Relaxed structures: P63/mmc Hf3Al3C5(0001) on Pm-3m ZrIr3(111)

3 cells of Hf3Al3C5(0001) on 1 of ZrIr3(111), with [01-10] along [10-1]; the film is strained by −2.8% and −2.8% in the plane and +1.6% along its normal. The learned potential PET-MAD placed the film on the substrate, for up to three pairs of terminations. DFT then relaxed up to 6 Å on each side of the interface, with the rest of the substrate held and the rest of the film rigid, and the same atoms of each slab alone.

The interface (9 Al, 15 C, 9 Hf, 18 Ir and 6 Zr atoms), relaxed in r2SCAN+rVV10:
57
Lattice="5.5759 0 0 -2.7879 4.8288 0 0 0 40.32" pbc="T T F"
Ir 0.003 1.609 7.216
Zr 2.792 1.608 7.212
Ir -1.395 4.023 7.215
Ir 1.392 4.019 7.215
Ir 1.399 0.811 9.427
Ir 4.178 0.807 9.427
Zr -0.005 3.222 9.411
Ir 2.787 3.213 9.426
Zr 0 0 11.707
Ir 2.788 0 11.707
Ir -1.394 2.414 11.707
Ir 1.394 2.414 11.707
Ir 0.004 1.615 13.988
Zr 2.787 1.61 13.977
Ir -1.392 4.019 13.991
Ir 1.393 4.027 13.984
Ir 1.395 0.796 16.26
Ir 4.191 0.807 16.258
Zr 0.004 3.22 16.262
Ir 2.786 3.228 16.262
Zr 0.007 0.007 18.5
Ir -1.373 2.406 18.513
Ir 1.414 2.434 18.509
Ir -0.012 4.822 18.525
Al 1.928 0.01 20.868
Al -0.96 1.697 20.863
Al 1.804 3.186 20.862
C -0.003 0.022 21.616
C 2.784 1.633 21.822
C -0.004 3.243 21.862
Hf 3.705 0.02 23.194
Hf 0.926 1.64 23.192
Hf -1.858 3.237 23.192
C 1.855 0.024 24.513
C -0.934 1.634 24.512
C 1.853 3.241 24.512
Hf -0.005 0.023 25.862
Hf 2.782 1.633 25.874
Hf -0.005 3.243 25.879
C 3.712 0.024 27.232
C 0.925 1.634 27.232
C -1.863 3.243 27.232
Hf 1.854 0.025 28.549
Hf -0.934 1.635 28.549
Hf 1.854 3.245 28.549
C -0.005 0.026 29.948
C 2.783 1.636 29.948
C -0.005 3.245 29.948
Al 3.712 0.028 30.878
Al 0.924 1.638 30.878
Al -1.863 3.247 30.878
C 3.711 0.024 32.833
C 0.923 1.633 32.833
C -1.865 3.243 32.833
Al -0.007 0.025 33.106
Al 2.781 1.634 33.106
Al -0.007 3.244 33.106

The strained slab of P63/mmc Hf3Al3C5(0001) alone (9 Al, 15 C and 9 Hf atoms), relaxed in r2SCAN+rVV10:
33
Lattice="5.5759 0 0 -2.7879 4.8288 0 0 0 25.6" pbc="T T F"
Al 1.847 0.033 6.693
Al -0.941 1.642 6.693
Al 1.847 3.252 6.693
C -0.012 0.032 7.445
C 2.776 1.642 7.445
C -0.012 3.251 7.445
Hf 3.707 0.034 8.985
Hf 0.919 1.644 8.985
Hf -1.869 3.253 8.985
C 1.848 0.034 10.254
C -0.94 1.644 10.254
C 1.848 3.253 10.254
Hf -0.011 0.034 11.629
Hf 2.777 1.643 11.629
Hf -0.011 3.253 11.629
C 3.707 0.035 12.979
C 0.919 1.645 12.979
C -1.869 3.254 12.979
Hf 1.848 0.037 14.296
Hf -0.94 1.646 14.296
Hf 1.848 3.256 14.296
C -0.01 0.037 15.695
C 2.778 1.647 15.695
C -0.01 3.256 15.695
Al 3.707 0.039 16.625
Al 0.919 1.649 16.625
Al -1.869 3.258 16.625
C 3.705 0.035 18.58
C 0.917 1.645 18.58
C -1.871 3.254 18.58
Al -0.012 0.036 18.853
Al 2.776 1.646 18.853
Al -0.012 3.255 18.853
